Relaxed crystal structures

TiSn3Sb5 (P-62m), relaxed in r2SCAN+rVV10:
{"group": "P-62m", "cell": {"a": 9.293, "c": 3.157}, "sites": [["Ti", "1a", 0, 0, 0], ["Sn", "3f", 0.3459, 0, 0], ["Sb", "2c", "1/3", "2/3", 0], ["Sb", "3g", 0.7447, 0, 0.5]]}

TiSn3Sb5 (Pmmm), relaxed in r2SCAN+rVV10:
{"group": "Pmmm", "cell": {"a": 6.183, "b": 8.859, "c": 8.892}, "sites": [["Ti", "2i", 0.2453, 0, 0], ["Sn", "2n", 0, 0.2532, 0.5], ["Sn", "2p", 0.5, 0.2517, 0.5], ["Sn", "2r", 0, 0.5, 0.2533], ["Sb", "2m", 0, 0.2788, 0], ["Sb", "2o", 0.5, 0.2762, 0], ["Sb", "2q", 0, 0, 0.2781], ["Sb", "2s", 0.5, 0, 0.2745], ["Sb", "2t", 0.5, 0.5, 0.2544]]}

TiSn3Sb5 (P2221), no spin, relaxed in r2SCAN+rVV10:
{"group": "P222_1", "cell": {"a": 6.343, "b": 12.508, "c": 6.319}, "sites": [["Ti", "2a", 0.2417, 0, 0], ["Sn", "2c", 0, 0.3745, 0.25], ["Sn", "2c", 0, 0.6234, 0.25], ["Sn", "2d", 0.5, 0.6229, 0.25], ["Sb", "2c", 0, 0.1383, 0.25], ["Sb", "2c", 0, 0.8587, 0.25], ["Sb", "2d", 0.5, 0.135, 0.25], ["Sb", "2d", 0.5, 0.3726, 0.25], ["Sb", "2d", 0.5, 0.8651, 0.25]]}

TiSn3Sb5 (P4/m), relaxed in r2SCAN+rVV10:
{"group": "P4/m", "cell": {"a": 6.785, "c": 41.705}, "sites": [["Ti", "2g", 0, 0, 0.0338], ["Ti", "2g", 0, 0, 0.1038], ["Ti", "2h", 0.5, 0.5, 0.0335], ["Ti", "2h", 0.5, 0.5, 0.1022], ["Sb", "4j", 0.3473, 0.1515, 0], ["Sb", "8l", 0.1528, 0.3471, 0.0679], ["Sb", "8l", 0.3509, 0.1542, 0.1345], ["Sn", "8l", 0.3968, 0.1987, 0.206], ["Sb", "2g", 0, 0, 0.2102], ["Sb", "8l", 0.3963, 0.2016, 0.2805], ["Sn", "2g", 0, 0, 0.2792], ["Sn", "8l", 0.4032, 0.1969, 0.3535], ["Sb", "2g", 0, 0, 0.3562], ["Sb", "8l", 0.3991, 0.1969, 0.4274], ["Sn", "2g", 0, 0, 0.4263], ["Sn", "4k", 0.4359, 0.2027, 0.5]]}

TiSn3Sb5 (Cmmm), relaxed in r2SCAN+rVV10:
{"group": "Cmmm", "cell": {"a": 9.07, "b": 6.006, "c": 69.849}, "sites": [["Ti", "8m", 0.25, 0.25, 0.0338], ["Ti", "8m", 0.25, 0.25, 0.1008], ["Sb", "4g", 0.1542, 0, 0], ["Sb", "4l", 0, 0.5, 0.0204], ["Sb", "4k", 0, 0, 0.0472], ["Sb", "8o", 0.3461, 0, 0.0674], ["Sb", "4k", 0, 0, 0.0883], ["Sb", "4l", 0, 0.5, 0.1171], ["Sb", "8o", 0.1715, 0, 0.1344], ["Sn", "4l", 0, 0.5, 0.1642], ["Sn", "4k", 0, 0, 0.1716], ["Sb", "8o", 0.2643, 0, 0.1975], ["Sn", "4l", 0, 0.5, 0.2286], ["Sn", "4k", 0, 0, 0.2275], ["Sb", "8o", 0.2467, 0, 0.2582], ["Sn", "4l", 0, 0.5, 0.2883], ["Sn", "4k", 0, 0, 0.2885], ["Sb", "8o", 0.2506, 0, 0.3188], ["Sn", "4l", 0, 0.5, 0.3488], ["Sn", "4k", 0, 0, 0.3489], ["Sb", "8o", 0.2499, 0, 0.3792], ["Sn", "4l", 0, 0.5, 0.4094], ["Sn", "4k", 0, 0, 0.4092], ["Sb", "8o", 0.2502, 0, 0.4396], ["Sn", "4l", 0, 0.5, 0.4698], ["Sn", "4k", 0, 0, 0.4698], ["Sb", "4h", 0.2498, 0, 0.5]]}

TiSn3Sb5 (Pma2), relaxed in r2SCAN+rVV10:
{"group": "Pma2", "cell": {"a": 6.05, "b": 6.257, "c": 50.755}, "sites": [["Ti", "2a", 0, 0, 0], ["Ti", "2b", 0, 0.5, 0.0652], ["Ti", "2a", 0, 0, 0.1306], ["Ti", "2b", 0, 0.5, 0.1973], ["Sb", "2c", 0.25, 0.3264, 0.9756], ["Sn", "2c", 0.25, 0.7884, 0.9576], ["Sb", "2c", 0.25, 0.151, 0.0447], ["Sb", "2c", 0.25, 0.6437, 0.0194], ["Sb", "2c", 0.25, 0.3495, 0.1108], ["Sb", "2c", 0.25, 0.848, 0.0854], ["Sb", "2c", 0.25, 0.145, 0.1762], ["Sb", "2c", 0.25, 0.6531, 0.1518], ["Sb", "2c", 0.25, 0.3129, 0.2396], ["Sb", "2c", 0.25, 0.8428, 0.2188], ["Sn", "2c", 0.25, 0.2592, 0.2976], ["Sb", "2c", 0.25, 0.7545, 0.2957], ["Sb", "2c", 0.25, 0.2516, 0.3586], ["Sn", "2c", 0.25, 0.7541, 0.3542], ["Sn", "2c", 0.25, 0.2552, 0.4169], ["Sb", "2c", 0.25, 0.7531, 0.417], ["Sb", "2c", 0.25, 0.2523, 0.4772], ["Sn", "2c", 0.25, 0.753, 0.4763], ["Sn", "2c", 0.25, 0.2513, 0.5368], ["Sb", "2c", 0.25, 0.7511, 0.536], ["Sb", "2c", 0.25, 0.251, 0.5963], ["Sn", "2c", 0.25, 0.7513, 0.5966], ["Sn", "2c", 0.25, 0.2501, 0.6569], ["Sb", "2c", 0.25, 0.75, 0.6565], ["Sb", "2c", 0.25, 0.2503, 0.7174], ["Sn", "2c", 0.25, 0.7508, 0.7164], ["Sn", "2c", 0.25, 0.2505, 0.7767], ["Sb", "2c", 0.25, 0.7495, 0.7786], ["Sb", "2c", 0.25, 0.2515, 0.8412], ["Sn", "2c", 0.25, 0.7514, 0.8366], ["Sn", "2c", 0.25, 0.2531, 0.8989], ["Sb", "2c", 0.25, 0.7527, 0.9016]]}

TiSn3Sb5 (C2/m), relaxed in r2SCAN+rVV10:
{"group": "C2/m", "cell": {"a": 13.936, "b": 6.216, "c": 12.545, "beta": 116.21}, "sites": [["Ti", "4g", 0, 0.2482, 0], ["Sb", "4i", 0.1346, 0, 0.9251], ["Sb", "4i", 0.1307, 0.5, 0.9257], ["Sb", "4i", 0.1408, 0, 0.2039], ["Sn", "4i", 0.1434, 0.5, 0.2117], ["Sb", "4i", 0.1206, 0, 0.6826], ["Sn", "4i", 0.1173, 0.5, 0.6817], ["Sn", "4i", 0.1293, 0, 0.435], ["Sb", "4i", 0.1295, 0.5, 0.4375]]}

TiSn3Sb5 (Pm), relaxed in r2SCAN+rVV10:
{"group": "Pm", "cell": {"a": 6.693, "b": 5.908, "c": 49.313, "beta": 88.48}, "sites": [["Ti", "2c", 0, 0.2512, 0], ["Ti", "2c", 0.4873, 0.25, 0.0659], ["Ti", "2c", -0.0263, 0.2497, 0.1332], ["Ti", "2c", 0.4584, 0.2489, 0.1997], ["Sb", "1a", 0.326, 0, 0.9745], ["Sb", "1b", 0.6851, 0.5, 0.9739], ["Sn", "1a", 0.8338, 0, 0.9562], ["Sn", "1b", 0.2054, 0.5, 0.9574], ["Sb", "1a", 0.1449, 0, 0.0455], ["Sb", "1b", 0.8369, 0.5, 0.0455], ["Sb", "1a", 0.6404, 0, 0.0183], ["Sb", "1b", 0.3519, 0.5, 0.0189], ["Sb", "1a", 0.3265, 0, 0.1128], ["Sb", "1b", 0.6291, 0.5, 0.1128], ["Sb", "1a", 0.8309, 0, 0.0864], ["Sb", "1b", 0.1346, 0.5, 0.0865], ["Sb", "1a", 0.1103, 0, 0.1804], ["Sb", "1b", 0.8146, 0.5, 0.1811], ["Sb", "1a", 0.6248, 0, 0.1536], ["Sb", "1b", 0.314, 0.5, 0.1534], ["Sb", "1a", 0.3126, 0, 0.2449], ["Sb", "1b", 0.5909, 0.5, 0.2454], ["Sb", "1a", 0.7843, 0, 0.222], ["Sb", "1b", 0.1272, 0.5, 0.2219], ["Sn", "1a", 0.4943, 0, 0.2985], ["Sn", "1b", 0.9664, 0.5, 0.2804], ["Sb", "1a", 0.9195, 0, 0.2887], ["Sb", "1b", 0.3833, 0.5, 0.2979], ["Sb", "1a", 0.3921, 0, 0.357], ["Sb", "1b", 0.9115, 0.5, 0.3503], ["Sn", "1a", 0.9658, 0, 0.3502], ["Sn", "1b", 0.4857, 0.5, 0.357], ["Sn", "1a", 0.4602, 0, 0.4164], ["Sn", "1b", 0.9549, 0.5, 0.4111], ["Sb", "1a", 0.8883, 0, 0.4131], ["Sb", "1b", 0.3835, 0.5, 0.416], ["Sb", "1a", 0.3691, 0, 0.4765], ["Sb", "1b", 0.874, 0.5, 0.4737], ["Sn", "1a", 0.941, 0, 0.4736], ["Sn", "1b", 0.4456, 0.5, 0.4762], ["Sn", "1a", 0.4297, 0, 0.5364], ["Sn", "1b", 0.928, 0.5, 0.5345], ["Sb", "1a", 0.8584, 0, 0.5346], ["Sb", "1b", 0.3566, 0.5, 0.5364], ["Sb", "1a", 0.3457, 0, 0.5966], ["Sb", "1b", 0.849, 0.5, 0.5957], ["Sn", "1a", 0.917, 0, 0.5956], ["Sn", "1b", 0.4206, 0.5, 0.5966], ["Sn", "1a", 0.4073, 0, 0.6574], ["Sn", "1b", 0.9077, 0.5, 0.6566], ["Sb", "1a", 0.8365, 0, 0.656], ["Sb", "1b", 0.3363, 0.5, 0.6568], ["Sb", "1a", 0.3257, 0, 0.7182], ["Sb", "1b", 0.8265, 0.5, 0.7174], ["Sn", "1a", 0.8968, 0, 0.717], ["Sn", "1b", 0.3977, 0.5, 0.7173], ["Sn", "1a", 0.3757, 0, 0.7794], ["Sn", "1b", 0.8767, 0.5, 0.7784], ["Sb", "1a", 0.8057, 0, 0.7781], ["Sb", "1b", 0.3063, 0.5, 0.7783], ["Sb", "1a", 0.2884, 0, 0.8423], ["Sb", "1b", 0.7867, 0.5, 0.8407], ["Sn", "1a", 0.8607, 0, 0.8377], ["Sn", "1b", 0.3585, 0.5, 0.8372], ["Sn", "1a", 0.3069, 0, 0.9036], ["Sn", "1b", 0.8039, 0.5, 0.9011], ["Sb", "1a", 0.7418, 0, 0.9002], ["Sb", "1b", 0.2439, 0.5, 0.8999]]}

TiSn3Sb5 (C2/m), relaxed in r2SCAN+rVV10:
{"group": "C2/m", "cell": {"a": 9.07, "b": 6.01, "c": 69.919, "beta": 93.17}, "sites": [["Ti", "8j", 0.2071, 0.2484, 0.3991], ["Ti", "8j", 0.2356, 0.2501, 0.4662], ["Sn", "4i", 0.1124, 0, 0.6722], ["Sn", "4i", 0.1362, 0, 0.7277], ["Sn", "4i", 0.1618, 0, 0.7887], ["Sn", "4i", 0.1859, 0, 0.8491], ["Sn", "4i", 0.2123, 0, 0.9093], ["Sn", "4i", 0.2371, 0, 0.9698], ["Sn", "4i", 0.2626, 0, 0.0302], ["Sn", "4i", 0.2887, 0, 0.0905], ["Sn", "4i", 0.313, 0, 0.151], ["Sn", "4i", 0.3393, 0, 0.2114], ["Sn", "4i", 0.3636, 0, 0.2709], ["Sn", "4i", 0.3825, 0, 0.3356], ["Sb", "2a", 0, 0, 0], ["Sb", "2b", 0, 0.5, 0], ["Sb", "4i", 0.0201, 0, 0.5472], ["Sb", "4i", 0.0259, 0, 0.0604], ["Sb", "4i", 0.0379, 0, 0.5883], ["Sb", "4i", 0.0511, 0, 0.1207], ["Sb", "4i", 0.078, 0, 0.1811], ["Sb", "4i", 0.0996, 0, 0.2416], ["Sb", "4i", 0.1117, 0, 0.3649], ["Sb", "4i", 0.1413, 0, 0.3018], ["Sb", "4i", 0.1542, 0, 0.5], ["Sb", "4i", 0.2237, 0, 0.6334], ["Sb", "4i", 0.3175, 0, 0.4326], ["Sb", "4i", 0.3748, 0, 0.5675], ["Sb", "4i", 0.3862, 0, 0.6974], ["Sb", "4i", 0.3949, 0, 0.7586], ["Sb", "4i", 0.4232, 0, 0.8189], ["Sb", "4i", 0.4483, 0, 0.8793], ["Sb", "4i", 0.4496, 0, 0.3828], ["Sb", "4i", 0.4744, 0, 0.9396], ["Sb", "4i", 0.4913, 0, 0.4796]]}

TiSn3Sb5 (Pmmm), relaxed in r2SCAN:
{"group": "Pmmm", "cell": {"a": 6.238, "b": 8.962, "c": 8.87}, "sites": [["Ti", "2i", 0.2491, 0, 0], ["Sb", "2n", 0, 0.2549, 0.5], ["Sn", "2p", 0.5, 0.2519, 0.5], ["Sn", "2r", 0, 0.5, 0.2514], ["Sb", "2m", 0, 0.2709, 0], ["Sn", "2o", 0.5, 0.2815, 0], ["Sb", "2q", 0, 0, 0.2767], ["Sb", "2s", 0.5, 0, 0.2714], ["Sb", "2t", 0.5, 0.5, 0.249]]}

TiSn3Sb5 (P-43n), relaxed in r2SCAN+rVV10:
{"group": "P-43n", "cell": {"a": 12.524}, "sites": [["Ti", "2a", 0, 0, 0], ["Ti", "6c", 0.25, 0.5, 0], ["Sn", "24i", 0.113, 0.3648, 0.1299], ["Sb", "8e", 0.1326, 0.1326, 0.1326], ["Sb", "8e", 0.3632, 0.3632, 0.3632], ["Sb", "24i", 0.1193, 0.371, 0.8665]]}

TiSn3Sb5 (P-43n), relaxed in PBEsol:
{"group": "P-43n", "cell": {"a": 12.454}, "sites": [["Ti", "2a", 0, 0, 0], ["Ti", "6c", 0.25, 0.5, 0], ["Sn", "24i", 0.1136, 0.366, 0.1284], ["Sb", "8e", 0.1314, 0.1314, 0.1314], ["Sb", "8e", 0.3656, 0.3656, 0.3656], ["Sb", "24i", 0.1205, 0.3716, 0.8671]]}

TiSn3Sb5 (Pm), relaxed in PBEsol:
{"group": "Pm", "cell": {"a": 6.623, "b": 5.898, "c": 48.933, "beta": 87.75}, "sites": [["Ti", "2c", 0, 0.2509, 0], ["Ti", "2c", 0.4826, 0.2494, 0.066], ["Ti", "2c", -0.0379, 0.2498, 0.1334], ["Ti", "2c", 0.4416, 0.2504, 0.1997], ["Sb", "1a", 0.338, 0, 0.9761], ["Sb", "1b", 0.6882, 0.5, 0.9745], ["Sn", "1a", 0.8892, 0, 0.9526], ["Sn", "1b", 0.2124, 0.5, 0.9574], ["Sb", "1a", 0.1441, 0, 0.0454], ["Sb", "1b", 0.8319, 0.5, 0.0454], ["Sb", "1a", 0.6444, 0, 0.0183], ["Sb", "1b", 0.3473, 0.5, 0.0193], ["Sb", "1a", 0.3154, 0, 0.1126], ["Sb", "1b", 0.6208, 0.5, 0.1127], ["Sb", "1a", 0.8232, 0, 0.0867], ["Sb", "1b", 0.1291, 0.5, 0.0866], ["Sb", "1a", 0.0999, 0, 0.1802], ["Sb", "1b", 0.7992, 0.5, 0.1807], ["Sb", "1a", 0.6127, 0, 0.1538], ["Sb", "1b", 0.2998, 0.5, 0.1537], ["Sb", "1a", 0.2922, 0, 0.2451], ["Sb", "1b", 0.5698, 0.5, 0.2452], ["Sb", "1a", 0.7657, 0, 0.2218], ["Sb", "1b", 0.1053, 0.5, 0.2223], ["Sn", "1a", 0.4663, 0, 0.2991], ["Sn", "1b", 0.9325, 0.5, 0.2831], ["Sb", "1a", 0.8916, 0, 0.283], ["Sb", "1b", 0.3543, 0.5, 0.298], ["Sb", "1a", 0.3518, 0, 0.3575], ["Sb", "1b", 0.8845, 0.5, 0.348], ["Sn", "1a", 0.9217, 0, 0.3484], ["Sn", "1b", 0.4523, 0.5, 0.3572], ["Sn", "1a", 0.4283, 0, 0.4169], ["Sn", "1b", 0.9154, 0.5, 0.4108], ["Sb", "1a", 0.8623, 0, 0.4108], ["Sb", "1b", 0.3493, 0.5, 0.4163], ["Sb", "1a", 0.3347, 0, 0.4769], ["Sb", "1b", 0.8461, 0.5, 0.473], ["Sn", "1a", 0.9006, 0, 0.4729], ["Sn", "1b", 0.4114, 0.5, 0.4768], ["Sn", "1a", 0.3912, 0, 0.5372], ["Sn", "1b", 0.8847, 0.5, 0.5348], ["Sb", "1a", 0.826, 0, 0.5345], ["Sb", "1b", 0.3194, 0.5, 0.537], ["Sb", "1a", 0.3043, 0, 0.5978], ["Sb", "1b", 0.8119, 0.5, 0.5966], ["Sn", "1a", 0.8697, 0, 0.5961], ["Sn", "1b", 0.3779, 0.5, 0.5975], ["Sn", "1a", 0.3557, 0, 0.6588], ["Sn", "1b", 0.8533, 0.5, 0.6581], ["Sb", "1a", 0.7911, 0, 0.6572], ["Sb", "1b", 0.2879, 0.5, 0.6579], ["Sb", "1a", 0.2741, 0, 0.7199], ["Sb", "1b", 0.777, 0.5, 0.7195], ["Sn", "1a", 0.839, 0, 0.7185], ["Sn", "1b", 0.3435, 0.5, 0.7183], ["Sn", "1a", 0.3115, 0, 0.7815], ["Sn", "1b", 0.813, 0.5, 0.7813], ["Sb", "1a", 0.7481, 0, 0.7797], ["Sb", "1b", 0.2495, 0.5, 0.7793], ["Sb", "1a", 0.236, 0, 0.8443], ["Sb", "1b", 0.7397, 0.5, 0.8435], ["Sn", "1a", 0.8022, 0, 0.8403], ["Sn", "1b", 0.3085, 0.5, 0.8382], ["Sn", "1a", 0.2372, 0, 0.9067], ["Sn", "1b", 0.7405, 0.5, 0.9059], ["Sb", "1a", 0.6786, 0, 0.9017], ["Sb", "1b", 0.1858, 0.5, 0.8992]]}
